Relaxed point defects in MgHgSeS (R3m)

Each is one defect in a periodic cell, named by the atoms that it adds and removes. Nearby atoms may have rearranged, and its site needn't be the most stable one. Unless it was free, the lattice is the bulk crystal's, which may come from another functional.

One Se vacancy (Hg12Mg12S12Se11, charge +2), relaxed in r2SCAN+rVV10:
47
Lattice="-8.3446 2.4089 -6.807 -2.0862 -8.4311 -6.807 -10.4308 1.2044 6.807" pbc="T T T"
Hg -10.777 -3.361 -10.606
Se -12.343 -4.985 -9.371
Mg -16.68 -4.847 -6.846
Mg -12.477 -4.809 -6.786
Mg -4.221 -4.781 -6.811
Mg -10.455 -1.269 -6.775
Mg -6.253 -1.265 -6.812
Mg -8.393 2.383 -6.8
S -14.582 -6.022 -6.264
S -16.709 -2.419 -6.277
S -10.482 1.176 -6.287
S -12.554 -2.424 -6.189
S -10.407 -6.008 -6.127
S -6.236 -6.035 -6.091
Mg -8.315 -4.8 -6.108
S -8.345 -2.382 -6.091
Hg -16.33 -2.204 -3.852
Hg -14.506 -6.053 -3.772
Hg -6.212 0.781 -3.802
Hg -10.623 1.095 -3.808
Hg -12.584 -2.464 -3.632
Hg -4.116 -2.373 -3.564
Hg -14.691 1.173 -3.63
Hg -6.091 -6.108 -3.455
Hg -10.401 -6.002 -3.538
Hg -8.335 -2.217 -3.454
Se -8.309 -7.26 -2.603
Se -14.699 -3.699 -2.576
Se -10.441 -3.563 -2.602
Se -6.255 -3.61 -2.646
Se -1.987 -3.598 -2.553
Se -16.817 -0.043 -2.577
Se -12.597 -0.045 -2.594
Se -4.111 0.082 -2.552
Se -8.401 0.239 -2.564
Mg -6.246 -3.605 -0.09
Mg -10.452 -3.589 -0.037
Mg -12.527 -0.005 -0.025
Mg -8.318 0.032 0.021
Mg -4.243 0.013 0.033
S -10.421 -1.184 0.543
S -12.536 -4.821 0.564
S -6.292 -1.228 0.618
S -16.703 2.396 0.561
S -14.589 -1.195 0.66
Hg -10.411 -1.103 3.035
Se -10.429 1.206 4.24

One Se vacancy (Hg12Mg12S12Se11, charge -2), relaxed in r2SCAN+rVV10:
47
Lattice="-8.3446 2.4089 -6.807 -2.0862 -8.4311 -6.807 -10.4308 1.2044 6.807" pbc="T T T"
Hg -8.197 -6.59 -10.486
Se -12.343 -4.609 -9.462
Hg -9.482 -3.991 -9.092
Mg -16.74 -4.843 -6.92
Mg -12.555 -4.795 -6.894
Mg -10.446 -1.127 -6.858
Mg -8.442 -4.712 -6.691
S -6.329 -5.987 -6.324
S -16.735 -2.429 -6.322
S -14.629 -6.003 -6.197
S -12.542 -2.376 -6.211
S -10.47 1.272 -6.185
S -10.48 -5.988 -6.1
S -8.367 -2.308 -6.075
Hg -6.215 -6.145 -3.732
Hg -17.215 -3.095 -3.717
Hg -4.08 -2.449 -3.671
Hg -14.82 0.934 -3.659
Hg -14.65 -6.06 -3.562
Hg -12.606 -2.437 -3.642
Hg -10.487 1.402 -3.572
Hg -10.332 -5.892 -3.467
Hg -8.166 -2.088 -3.475
Se -8.324 -7.414 -2.713
Se -6.27 -3.686 -2.667
Se -16.804 -0.475 -2.708
Se -4.316 -0.022 -2.687
Se -2.105 -3.744 -2.605
Se -14.725 -3.582 -2.625
Se -10.387 -3.424 -2.622
Se -12.524 0.032 -2.614
Se -8.194 0.371 -2.635
Mg -6.313 -3.64 -0.088
Mg -16.711 -0.039 -0.124
Mg -4.21 -0.003 -0.121
Mg -12.518 -7.147 -0.023
Mg -14.521 -3.664 -0.031
Mg -10.513 -3.623 -0.016
Mg -12.508 0.012 -0.014
Mg -8.366 0.059 -0.041
S -16.725 2.355 0.431
S -14.602 -1.216 0.547
S -10.417 -1.178 0.632
S -6.304 -1.224 0.567
S -12.505 -4.82 0.703
Hg -10.424 -1.273 3.31
Se -10.409 1.207 4.178

One Se vacancy (Hg12Mg12S12Se11, charge -1, atomic moments summing to 0.6 μB), relaxed in r2SCAN+rVV10:
47
Lattice="-8.3446 2.4089 -6.807 -2.0862 -8.4311 -6.807 -10.4308 1.2044 6.807" pbc="T T T"
Hg -8.262 -6.501 -10.303
Hg -9.766 -3.889 -10.304
Se -12.224 -4.814 -9.443
Mg -16.711 -4.842 -6.865
Mg -12.501 -4.825 -6.857
Mg -10.456 -1.204 -6.894
Mg -8.316 -4.812 -6.394
S -14.583 -6.003 -6.184
S -10.402 -6.013 -6.154
S -6.237 -6.04 -6.182
S -16.754 -2.445 -6.204
S -12.554 -2.411 -6.225
S -8.348 -2.393 -6.197
S -10.434 1.195 -6.226
Hg -12.751 -2.448 -3.664
Hg -17.387 -2.811 -3.564
Hg -4.114 -2.355 -3.575
Hg -8.294 -2.195 -3.567
Hg -14.753 1.03 -3.647
Hg -10.467 1.176 -3.635
Hg -6.044 -6.082 -3.539
Hg -14.639 -6.001 -3.543
Hg -10.302 -5.938 -3.478
Se -8.249 -7.349 -2.664
Se -10.493 -3.456 -2.669
Se -2.099 -3.768 -2.647
Se -6.3 -3.63 -2.622
Se -14.902 -3.528 -2.632
Se -16.774 -0.295 -2.636
Se -12.537 -0.012 -2.582
Se -4.32 0.085 -2.636
Se -8.185 0.244 -2.639
Mg -10.461 -3.616 -0.063
Mg -8.335 0.007 -0.051
Mg -4.178 -0.028 -0.077
Mg -12.494 -7.212 -0.048
Mg -6.337 -3.657 -0.032
Mg -14.576 -3.601 -0.041
Mg -16.665 0.018 -0.046
Mg -12.495 0.012 0.02
S -12.519 -4.819 0.584
S -14.588 -1.193 0.615
S -10.403 -1.196 0.623
S -6.273 -1.238 0.592
S -16.696 2.407 0.59
Hg -10.438 -1.233 3.263
Se -10.407 1.225 4.163

One Hg vacancy (Hg11Mg12S12Se12, charge -2), relaxed in r2SCAN+rVV10:
47
Lattice="-8.3446 2.4089 -6.807 -2.0862 -8.4311 -6.807 -10.4308 1.2044 6.807" pbc="T T T"
Hg -10.449 -3.628 -10.465
Se -12.6 -4.764 -9.409
Se -8.346 -4.823 -9.416
Mg -16.693 -4.815 -6.958
Mg -12.463 -4.853 -6.789
Mg -8.432 -4.872 -6.795
Mg -4.206 -4.826 -6.821
Mg -14.559 -1.184 -6.77
Mg -10.427 -1.237 -6.796
Mg -6.28 -1.239 -6.82
S -14.629 -6.013 -6.203
S -10.451 -6.038 -6.198
S -16.675 -2.406 -6.218
S -10.43 1.201 -6.193
S -6.281 -6.014 -6.149
S -12.498 -2.421 -6.12
S -8.345 -2.44 -6.145
Hg -16.658 -2.399 -3.67
Hg -6.28 1.193 -3.664
Hg -14.431 -6.074 -3.566
Hg -4.124 -2.385 -3.587
Hg -10.374 1.234 -3.581
Hg -6.497 -6.083 -3.514
Hg -8.51 -2.589 -3.506
Hg -12.265 -2.507 -3.463
Hg -14.554 1.461 -3.459
Se -8.765 -6.97 -2.683
Se -10.412 -4.107 -2.68
Se -14.593 -3.597 -2.589
Se -2.021 -3.619 -2.583
Se -8.335 -0.104 -2.602
Se -16.664 -0.01 -2.588
Se -12.532 -0.017 -2.622
Se -4.147 0.053 -2.585
Se -6.215 -3.595 -2.549
Mg -10.425 -3.622 -0.148
Mg -12.491 0.01 -0.03
Mg -4.195 0.011 0.009
Mg -8.342 0.058 0.018
S -12.53 -4.827 0.588
S -14.59 -1.202 0.635
S -10.431 -1.236 0.605
S -16.702 2.396 0.583
S -6.256 -1.19 0.687
Hg -10.379 -1.033 3.244
Se -10.144 1.368 4.111
Mg -10.453 1.19 6.646

One Hg vacancy (Hg11Mg12S12Se12, charge -1, atomic moments summing to 0.7 μB), relaxed in r2SCAN+rVV10:
47
Lattice="-8.3446 2.4089 -6.807 -2.0862 -8.4311 -6.807 -10.4308 1.2044 6.807" pbc="T T T"
Hg -10.441 -3.62 -10.453
Se -12.612 -4.753 -9.41
Se -8.349 -4.825 -9.405
Mg -16.697 -4.813 -6.946
Mg -8.445 -4.88 -6.783
Mg -12.455 -4.844 -6.787
Mg -4.212 -4.829 -6.81
Mg -10.426 -1.224 -6.787
Mg -6.284 -1.241 -6.81
Mg -14.557 -1.182 -6.747
S -14.623 -6.012 -6.213
S -10.461 -6.044 -6.183
S -6.291 -6.02 -6.153
S -16.673 -2.404 -6.223
S -8.355 -2.446 -6.151
S -10.41 1.213 -6.195
S -12.492 -2.415 -6.122
Hg -16.674 -2.407 -3.686
Hg -6.269 1.194 -3.65
Hg -14.447 -6.01 -3.607
Hg -4.148 -2.399 -3.603
Hg -10.362 1.241 -3.588
Hg -6.498 -6.095 -3.541
Hg -8.519 -2.587 -3.537
Hg -12.255 -2.496 -3.471
Hg -14.539 1.467 -3.468
Se -8.802 -6.976 -2.683
Se -10.438 -4.139 -2.68
Se -14.592 -3.58 -2.585
Se -2.024 -3.578 -2.593
Se -8.332 -0.122 -2.604
Se -16.648 -0.016 -2.585
Se -12.531 -0.016 -2.627
Se -4.111 0.03 -2.594
Se -6.25 -3.616 -2.548
Mg -10.427 -3.628 -0.136
Mg -12.496 0.007 -0.032
Mg -4.184 0.007 0.018
Mg -8.333 0.06 0.019
S -12.531 -4.815 0.601
S -14.597 -1.205 0.634
S -10.427 -1.233 0.597
S -16.691 2.389 0.598
S -6.248 -1.186 0.685
Hg -10.331 -1.079 3.203
Se -10.168 1.356 4.125
Mg -10.421 1.207 6.71

One interstitial S atom (Hg12Mg12S13Se12, charge -2), relaxed in r2SCAN+rVV10:
49
Lattice="-8.3446 2.4089 -6.807 -2.0862 -8.4311 -6.807 -10.4308 1.2044 6.807" pbc="T T T"
Hg -10.382 -3.621 -10.369
Se -12.528 -4.804 -9.342
Se -8.367 -4.833 -9.223
Mg -10.768 -1.122 -6.89
Mg -16.7 -4.907 -6.754
Mg -12.402 -4.726 -6.765
Mg -4.32 -4.722 -6.743
Mg -6.244 -1.381 -6.746
Mg -14.834 -1.339 -6.707
Mg -8.125 -4.693 -6.582
S -10.392 1.224 -6.301
S -6.33 -6.523 -6.219
S -8.815 -2.226 -6.222
S -10.334 -5.969 -6.137
S -14.484 -5.881 -6.119
S -16.882 -2.52 -6.057
S -12.696 -2.388 -6.071
S -6.13 -3.538 -5.722
Hg -4.173 -2.407 -4.201
Hg -10.242 1.312 -3.79
Hg -6.232 -5.939 -3.736
Hg -8.268 -2.428 -3.739
Hg -10.395 -6.004 -3.592
Hg -6.24 1.249 -3.563
Hg -14.691 -6.09 -3.54
Hg -16.717 -2.425 -3.497
Hg -12.507 -2.409 -3.479
Hg -14.592 1.213 -3.48
Se -2.316 -3.56 -2.678
Se -4.238 -0.224 -2.678
Se -12.338 0.1 -2.728
Se -8.319 -7.21 -2.509
Se -14.627 -3.667 -2.526
Se -10.405 -3.604 -2.508
Se -16.745 0.007 -2.529
Se -8.337 -0.019 -2.535
Se -6.308 -3.638 -2.401
Mg -12.069 0.257 -0.156
Mg -4.267 -0.334 -0.084
Mg -12.468 -7.2 -0.007
Mg -8.207 0.049 0.043
Mg -10.514 -3.58 0.053
S -14.063 -0.896 0.157
S -12.589 -4.794 0.673
S -6.327 -1.37 0.735
S -10.248 -1.174 0.688
S -16.703 2.333 0.672
Hg -10.536 -1.252 3.267
Se -10.419 1.208 4.235

One interstitial S atom (Hg12Mg12S13Se12, charge -1, atomic moments summing to 0.7 μB), relaxed in r2SCAN+rVV10:
49
Lattice="-8.3446 2.4089 -6.807 -2.0862 -8.4311 -6.807 -10.4308 1.2044 6.807" pbc="T T T"
Hg -10.412 -3.637 -10.369
Se -12.543 -4.816 -9.347
Se -8.362 -4.829 -9.26
Mg -10.7 -1.14 -6.88
Mg -16.708 -4.899 -6.761
Mg -4.282 -4.86 -6.792
Mg -20.84 -4.807 -6.794
Mg -12.416 -4.739 -6.771
Mg -6.348 -1.279 -6.792
Mg -8.167 -4.717 -6.656
Mg -14.806 -1.323 -6.725
S -6.344 -6.414 -6.191
S -8.725 -2.288 -6.194
S -10.418 1.211 -6.24
S -10.347 -5.975 -6.148
S -14.503 -5.883 -6.122
S -16.857 -2.506 -6.098
S -12.662 -2.383 -6.106
S -5.893 -3.402 -5.74
Hg -4.153 -2.401 -4.062
Hg -6.263 -5.961 -3.671
Hg -8.297 -2.447 -3.674
Hg -10.345 1.252 -3.706
Hg -10.402 -6.009 -3.604
Hg -16.723 -2.428 -3.554
Hg -6.269 1.229 -3.56
Hg -14.647 -6.059 -3.549
Hg -12.504 -2.409 -3.54
Hg -14.594 1.214 -3.543
Se -2.249 -3.571 -2.67
Se -4.216 -0.165 -2.671
Se -14.631 -3.644 -2.553
Se -16.728 -0.01 -2.554
Se -12.424 0.051 -2.616
Se -8.34 -7.232 -2.518
Se -10.432 -3.611 -2.518
Se -8.355 -0.028 -2.54
Se -6.291 -3.631 -2.432
Mg -4.25 -0.266 -0.073
Mg -12.094 0.244 -0.05
Mg -10.51 -3.589 0.045
Mg -8.226 0.045 0.035
S -14.141 -0.94 0.111
S -12.577 -4.814 0.673
S -6.307 -1.344 0.7
S -10.26 -1.188 0.685
S -16.714 2.355 0.674
Hg -10.483 -1.225 3.258
Se -10.42 1.209 4.253

One interstitial Se atom (Hg12Mg12S12Se13, charge -2), loosely relaxed in r2SCAN+rVV10:
49
Lattice="-8.3446 2.4089 -6.807 -2.0862 -8.4311 -6.807 -10.4308 1.2044 6.807" pbc="T T T"
Hg -10.309 -3.499 -10.469
Se -8.266 -4.804 -9.305
Se -12.433 -4.727 -9.329
Se -10.163 -1.558 -8.663
Mg -6.627 -1.038 -6.968
Mg -12.514 -4.766 -6.755
Mg -16.676 -4.71 -6.804
Mg -8.292 -4.691 -6.716
Mg -14.647 -1.165 -6.61
S -14.622 -5.988 -6.24
Mg -10.528 -1.286 -6.247
S -10.385 -5.922 -6.149
S -6.168 -5.862 -6.096
S -16.736 -2.349 -6.054
S -10.438 1.245 -6.135
S -12.655 -2.447 -5.892
S -8.344 -2.385 -5.827
Hg -6.096 1.299 -3.761
Hg -14.47 -6.138 -3.703
Hg -10.585 -6.139 -3.58
Hg -6.21 -6.009 -3.574
Hg -14.715 1.218 -3.596
Hg -10.356 1.321 -3.577
Hg -16.499 -2.349 -3.408
Hg -12.518 -2.436 -3.278
Hg -8.168 -2.377 -3.253
Se -16.981 0.168 -2.837
Se -12.515 0.117 -2.73
Se -8.191 0.159 -2.668
Se -8.34 -7.176 -2.564
Se -10.358 -3.729 -2.558
Hg -3.766 -2.458 -2.626
Se -14.578 -3.811 -2.465
Se -4.139 0.11 -2.46
Se -6.118 -3.663 -2.345
S -15.042 -0.952 -0.444
Mg -12.569 -7.198 -0.106
Mg -12.71 0.011 -0.146
Mg -8.203 0.151 -0.104
Mg -10.438 -3.5 0.015
S -10.265 -1.033 -0.023
Mg -4.12 0.157 0.096
Mg -14.5 -3.265 0.158
S -16.712 2.529 0.535
S -12.493 -4.858 0.606
S -6.197 -1.103 0.625
Se -13.089 -1.601 1.77
Hg -10.658 -1.585 2.6
Se -10.465 0.868 4.143

One interstitial Se atom (Hg12Mg12S12Se13, charge -1, atomic moments summing to 0.7 μB), relaxed in r2SCAN+rVV10:
49
Lattice="-8.3446 2.4089 -6.807 -2.0862 -8.4311 -6.807 -10.4308 1.2044 6.807" pbc="T T T"
Hg -10.336 -3.579 -10.507
Se -8.288 -4.785 -9.315
Se -12.432 -4.735 -9.331
Se -10.229 -1.448 -8.89
Mg -6.539 -1.029 -6.966
Mg -16.645 -4.752 -6.781
Mg -12.479 -4.768 -6.757
Mg -8.297 -4.717 -6.737
Mg -14.613 -1.176 -6.581
Mg -10.449 -1.217 -6.4
S -14.57 -6.013 -6.241
S -10.373 -5.96 -6.16
S -10.4 1.265 -6.154
S -6.181 -5.874 -6.095
S -16.682 -2.394 -6.032
S -12.552 -2.417 -5.984
S -8.326 -2.373 -5.938
Hg -14.479 -6.101 -3.712
Hg -6.171 1.273 -3.679
Hg -10.509 -6.136 -3.609
Hg -6.196 -5.996 -3.574
Hg -10.349 1.323 -3.606
Hg -14.705 1.203 -3.514
Hg -12.484 -2.426 -3.379
Hg -8.228 -2.381 -3.374
Hg -16.536 -2.317 -3.405
Se -16.981 0.179 -2.784
Se -12.465 0.095 -2.708
Se -10.365 -3.72 -2.561
Hg -3.991 -2.384 -2.627
Se -8.256 0.101 -2.594
Se -8.318 -7.18 -2.541
Se -14.563 -3.765 -2.531
Se -4.127 0.178 -2.424
Se -6.233 -3.666 -2.324
S -14.933 -0.987 -0.459
Mg -12.513 -7.201 -0.077
Mg -12.55 0.006 -0.133
Mg -10.365 -3.596 0.006
Mg -8.189 0.087 -0.03
Mg -14.515 -3.404 0.08
Mg -4.121 0.143 0.132
S -10.269 -1.131 0.272
S -12.457 -4.846 0.584
S -16.681 2.506 0.601
S -6.17 -1.133 0.69
Se -13.472 -1.554 1.699
Hg -10.841 -1.387 2.769
Se -10.443 0.963 4.165

One interstitial Mg atom (Hg12Mg13S12Se12, charge +2), relaxed in r2SCAN+rVV10:
49
Lattice="-8.3446 2.4089 -6.807 -2.0862 -8.4311 -6.807 -10.4308 1.2044 6.807" pbc="T T T"
Hg -10.351 -3.796 -10.528
Se -8.243 -4.761 -9.404
Se -12.545 -4.681 -9.426
Mg -20.773 -4.768 -6.793
Mg -16.678 -4.818 -6.821
Mg -12.535 -4.796 -6.842
Mg -8.37 -4.833 -6.843
Mg -4.199 -4.822 -6.796
Mg -10.439 -1.274 -6.751
Mg -6.276 -1.226 -6.796
S -10.461 -6.04 -6.275
S -16.694 -2.412 -6.251
S -10.409 1.217 -6.269
S -14.6 -6.035 -6.243
S -6.289 -6.012 -6.218
S -12.54 -2.414 -6.207
S -8.35 -2.441 -6.218
Hg -10.224 -5.907 -3.794
Hg -16.579 -2.346 -3.756
Hg -6.358 -6.012 -3.701
Hg -14.586 -5.861 -3.741
Hg -8.387 -2.505 -3.7
Hg -4.302 -2.484 -3.713
Hg -12.511 -2.428 -3.689
Hg -14.613 1.217 -3.69
Hg -6.382 1.36 -3.719
Hg -10.392 1.229 -3.102
Se -8.38 -7.258 -2.585
Se -14.607 -3.577 -2.56
Se -10.475 -3.633 -2.586
Se -6.308 -3.643 -2.576
Se -2.086 -3.638 -2.595
Se -8.244 -0.096 -2.619
Se -16.659 -0.022 -2.56
Se -12.578 -0.037 -2.602
Se -4.193 0.011 -2.597
Mg -2.066 -1.193 -1.918
Mg -10.425 -3.604 -0.015
Mg -6.263 -3.616 -0.012
Mg -12.544 -0.016 -0.025
Mg -8.335 -0.028 -0.036
Mg -4.236 0.027 0.055
S -12.515 -4.784 0.59
S -14.616 -1.212 0.593
S -10.44 -1.196 0.565
S -6.275 -1.222 0.599
S -16.659 2.393 0.592
Hg -10.281 -1.271 3.068
Se -10.392 1.227 4.185

One interstitial Hg atom (Hg13Mg12S12Se12, charge +2), relaxed in r2SCAN+rVV10:
49
Lattice="-8.3446 2.4089 -6.807 -2.0862 -8.4311 -6.807 -10.4308 1.2044 6.807" pbc="T T T"
Hg -10.399 -3.932 -10.598
Se -12.553 -4.771 -9.429
Se -8.248 -4.758 -9.429
Mg -12.541 -4.807 -6.851
Mg -8.35 -4.824 -6.862
Mg -16.701 -4.804 -6.842
Mg -4.2 -4.824 -6.808
Mg -10.425 -1.269 -6.801
Mg -14.607 -1.204 -6.796
Mg -6.27 -1.227 -6.78
S -14.621 -6.028 -6.259
S -10.447 -6.029 -6.316
S -6.279 -6.013 -6.22
S -16.696 -2.406 -6.239
S -12.53 -2.418 -6.235
S -8.339 -2.439 -6.209
S -10.422 1.204 -6.155
Hg -10.14 -5.872 -3.859
Hg -14.712 -5.801 -3.77
Hg -6.485 1.396 -3.787
Hg -6.309 -6.018 -3.698
Hg -4.279 -2.615 -3.724
Hg -8.344 -2.453 -3.687
Hg -12.459 -2.443 -3.726
Hg -16.578 -2.324 -3.738
Hg -14.571 1.222 -3.71
Hg -10.464 1.177 -3.376
Se -8.365 -7.253 -2.603
Se -2.007 -3.809 -2.634
Se -6.303 -3.654 -2.553
Se -14.585 -3.554 -2.566
Se -10.438 -3.635 -2.594
Se -12.583 -0.069 -2.601
Se -8.304 -0.048 -2.629
Se -4.342 0.053 -2.637
Se -16.629 -0.004 -2.544
Hg -2.094 -1.224 -2.091
Mg -12.476 -7.202 -0.073
Mg -8.336 -0.019 -0.056
Mg -10.431 -3.613 -0.02
Mg -12.531 -0.005 -0.027
Mg -4.22 0.026 0.003
S -12.525 -4.812 0.547
S -16.689 2.403 0.545
S -14.597 -1.211 0.598
S -10.437 -1.197 0.552
S -6.272 -1.211 0.584
Hg -10.175 -1.22 3.038
Se -10.331 1.334 4.115

S in place of one Mg atom (Hg12Mg11S13Se12, charge +2), loosely relaxed in r2SCAN+rVV10:
48
Lattice="-8.3446 2.4089 -6.807 -2.0862 -8.4311 -6.807 -10.4308 1.2044 6.807" pbc="T T T"
Hg -10.405 -3.696 -9.811
Se -12.605 -4.933 -9.377
Se -8.195 -4.867 -9.358
Mg -4.306 -4.888 -6.899
Mg -12.534 -4.868 -6.795
Mg -16.622 -4.83 -6.759
Mg -8.349 -4.843 -6.78
Mg -14.612 -1.215 -6.805
Mg -10.475 -1.232 -6.833
Mg -6.306 -1.231 -6.779
S -12.55 -2.458 -6.255
S -6.303 -6.079 -6.152
S -16.677 -2.416 -6.159
S -8.393 -2.428 -6.204
S -10.628 1.116 -6.22
S -14.573 -6.088 -6.142
S -10.451 -6.027 -6.126
Hg -4.359 -2.508 -3.798
Hg -12.558 -2.274 -3.758
Hg -10.304 1.143 -3.799
Hg -14.886 -5.863 -3.667
Hg -8.372 -2.292 -3.672
Hg -14.413 1.249 -3.716
Hg -6.26 -5.997 -3.606
Hg -10.189 -5.81 -3.622
Hg -16.679 -2.185 -3.625
Hg -6.142 1.158 -3.624
Se -6.368 -3.607 -2.573
Se -14.608 -3.54 -2.625
Se -10.498 -3.482 -2.582
Se -2.202 -3.547 -2.623
Se -4.115 -0.175 -2.553
Se -12.441 0.027 -2.56
Se -8.369 -7.249 -2.533
Se -8.302 0.056 -2.533
Se -16.603 0.173 -2.533
S -12.481 -6.83 -0.234
Mg -10.31 -3.566 -0.043
Mg -12.576 -0.047 0.007
Mg -8.415 0.007 0.048
Mg -4.282 -0.036 0.03
S -12.502 -4.885 0.508
S -14.648 -1.301 0.53
S -6.354 -1.228 0.607
S -10.488 -1.2 0.7
S -16.483 2.311 0.702
Hg -10.424 -1.414 3.231
Se -10.451 1.468 4.426

S in place of one Mg atom (Hg12Mg11S13Se12, charge -2), loosely relaxed in r2SCAN+rVV10:
48
Lattice="-8.3446 2.4089 -6.807 -2.0862 -8.4311 -6.807 -10.4308 1.2044 6.807" pbc="T T T"
Hg -10.248 -3.448 -10.789
Se -8.417 -4.884 -9.466
Se -12.411 -4.381 -9.258
Mg -10.481 -1.681 -7.026
Mg -8.332 -4.869 -6.895
Mg -12.593 -4.911 -6.769
Mg -16.668 -4.838 -6.835
S -8.278 -2.487 -6.267
S -10.442 -6.023 -6.218
S -6.278 -5.993 -6.203
S -16.669 -2.399 -6.233
S -14.622 -6.08 -6.109
S -12.65 -2.575 -6.093
S -11.355 0.282 -6.056
S -10.075 1.963 -6.009
Hg -6.045 1.159 -3.877
Hg -6.25 -5.932 -3.663
Hg -16.746 -2.459 -3.671
Hg -8.355 -2.354 -3.718
Hg -10.536 -6.108 -3.643
Hg -14.453 1.184 -3.579
Hg -14.344 -6.009 -3.522
Hg -4.028 -2.319 -3.509
Hg -12.436 -2.182 -3.536
Hg -9.959 1.714 -3.464
Se -10.386 -3.62 -2.664
Se -1.88 -3.582 -2.697
Se -8.306 -7.178 -2.617
Se -14.576 -3.517 -2.619
Se -6.225 -3.495 -2.583
Se -16.621 -0.025 -2.642
Se -8.192 0.023 -2.615
Se -12.244 0.226 -2.558
Se -4.069 0.097 -2.506
Mg -10.422 -3.617 -0.082
Mg -16.615 0.008 -0.059
Mg -8.376 0.009 -0.057
Mg -14.581 -3.606 -0.037
Mg -6.225 -3.556 0.007
Mg -12.545 -0.023 -0.018
Mg -4.141 -0.034 0.085
S -12.499 -4.771 0.408
S -16.588 2.356 0.495
S -10.426 -1.202 0.584
S -14.589 -1.225 0.671
S -6.358 -1.148 0.664
Hg -10.218 -0.923 3.118
Se -10.353 1.21 4.519

S in place of one Mg atom (Hg12Mg11S13Se12, charge +1, atomic moments summing to 0.7 μB), loosely relaxed in r2SCAN+rVV10:
48
Lattice="-8.3446 2.4089 -6.807 -2.0862 -8.4311 -6.807 -10.4308 1.2044 6.807" pbc="T T T"
Hg -10.391 -3.654 -9.768
Se -12.574 -4.949 -9.382
Se -8.208 -4.902 -9.368
Mg -4.329 -4.874 -6.917
Mg -16.657 -4.87 -6.777
Mg -12.542 -4.891 -6.798
Mg -8.337 -4.88 -6.786
Mg -10.493 -1.276 -6.795
Mg -6.282 -1.28 -6.778
Mg -14.61 -1.235 -6.807
S -14.587 -6.096 -6.153
S -6.293 -6.112 -6.152
S -12.569 -2.498 -6.221
S -8.382 -2.467 -6.212
S -16.695 -2.434 -6.21
S -10.636 1.048 -6.221
S -10.443 -6.028 -6.128
Hg -10.299 1.115 -3.818
Hg -14.858 -5.918 -3.663
Hg -4.323 -2.403 -3.741
Hg -12.576 -2.326 -3.697
Hg -8.335 -2.282 -3.681
Hg -16.733 -2.22 -3.691
Hg -6.218 1.149 -3.73
Hg -14.443 1.216 -3.66
Hg -6.209 -5.98 -3.606
Hg -10.181 -5.836 -3.602
Se -6.331 -3.602 -2.572
Se -14.67 -3.545 -2.648
Se -10.453 -3.471 -2.601
Se -2.189 -3.521 -2.588
Se -8.313 -7.25 -2.548
Se -12.529 -6.922 -2.483
Se -4.186 -0.087 -2.521
Se -12.435 0.009 -2.543
Se -16.619 0.102 -2.536
Se -8.309 0.056 -2.511
S -12.507 -6.649 -0.281
Mg -10.294 -3.505 -0.06
Mg -12.568 -0.057 0.015
Mg -4.268 -0.093 0.062
Mg -8.402 0.007 0.064
S -12.5 -4.707 0.41
S -14.63 -1.316 0.572
S -6.363 -1.255 0.638
S -16.498 2.248 0.637
S -10.472 -1.166 0.763
Hg -10.416 -1.255 3.345

S in place of one Mg atom (Hg12Mg11S13Se12, charge -1, atomic moments summing to 0.6 μB), loosely relaxed in r2SCAN+rVV10:
48
Lattice="-8.3446 2.4089 -6.807 -2.0862 -8.4311 -6.807 -10.4308 1.2044 6.807" pbc="T T T"
Hg -10.236 -3.502 -10.759
Se -8.423 -4.915 -9.455
Se -12.46 -4.475 -9.365
Mg -10.407 -1.662 -6.966
Mg -8.35 -4.878 -6.886
Mg -12.569 -4.854 -6.804
Mg -16.678 -4.829 -6.839
S -8.241 -2.498 -6.255
S -14.599 -6.043 -6.157
S -10.457 -6.025 -6.197
S -6.271 -5.971 -6.223
S -16.678 -2.396 -6.236
S -12.59 -2.49 -6.147
S -11.132 0.518 -6.119
S -9.93 2.137 -5.931
Hg -5.986 1.178 -3.925
Hg -6.32 -5.927 -3.688
Hg -16.774 -2.451 -3.677
Hg -8.389 -2.473 -3.716
Hg -10.558 -6.122 -3.613
Hg -14.316 -6.016 -3.596
Hg -12.499 -2.259 -3.554
Hg -4.055 -2.318 -3.575
Hg -14.54 1.191 -3.6
Hg -9.989 1.509 -3.102
Se -1.961 -3.614 -2.65
Se -8.333 -7.194 -2.621
Se -10.437 -3.634 -2.641
Se -14.616 -3.545 -2.634
Se -6.216 -3.526 -2.596
Se -8.085 -0.084 -2.618
Se -16.663 -0.032 -2.647
Se -12.331 0.162 -2.596
Se -4.044 0.085 -2.547
Mg -10.412 -3.574 -0.052
Mg -16.598 0.02 -0.069
Mg -14.575 -3.577 -0.047
Mg -6.256 -3.575 -0.016
Mg -12.512 -0.005 -0.025
Mg -8.345 -0.001 -0.038
Mg -4.176 0.046 0.022
S -12.492 -4.715 0.434
S -16.61 2.373 0.464
S -14.567 -1.197 0.642
S -10.409 -1.169 0.621
S -6.3 -1.167 0.639
Hg -10.315 -0.942 3.188
Se -10.402 1.216 4.557
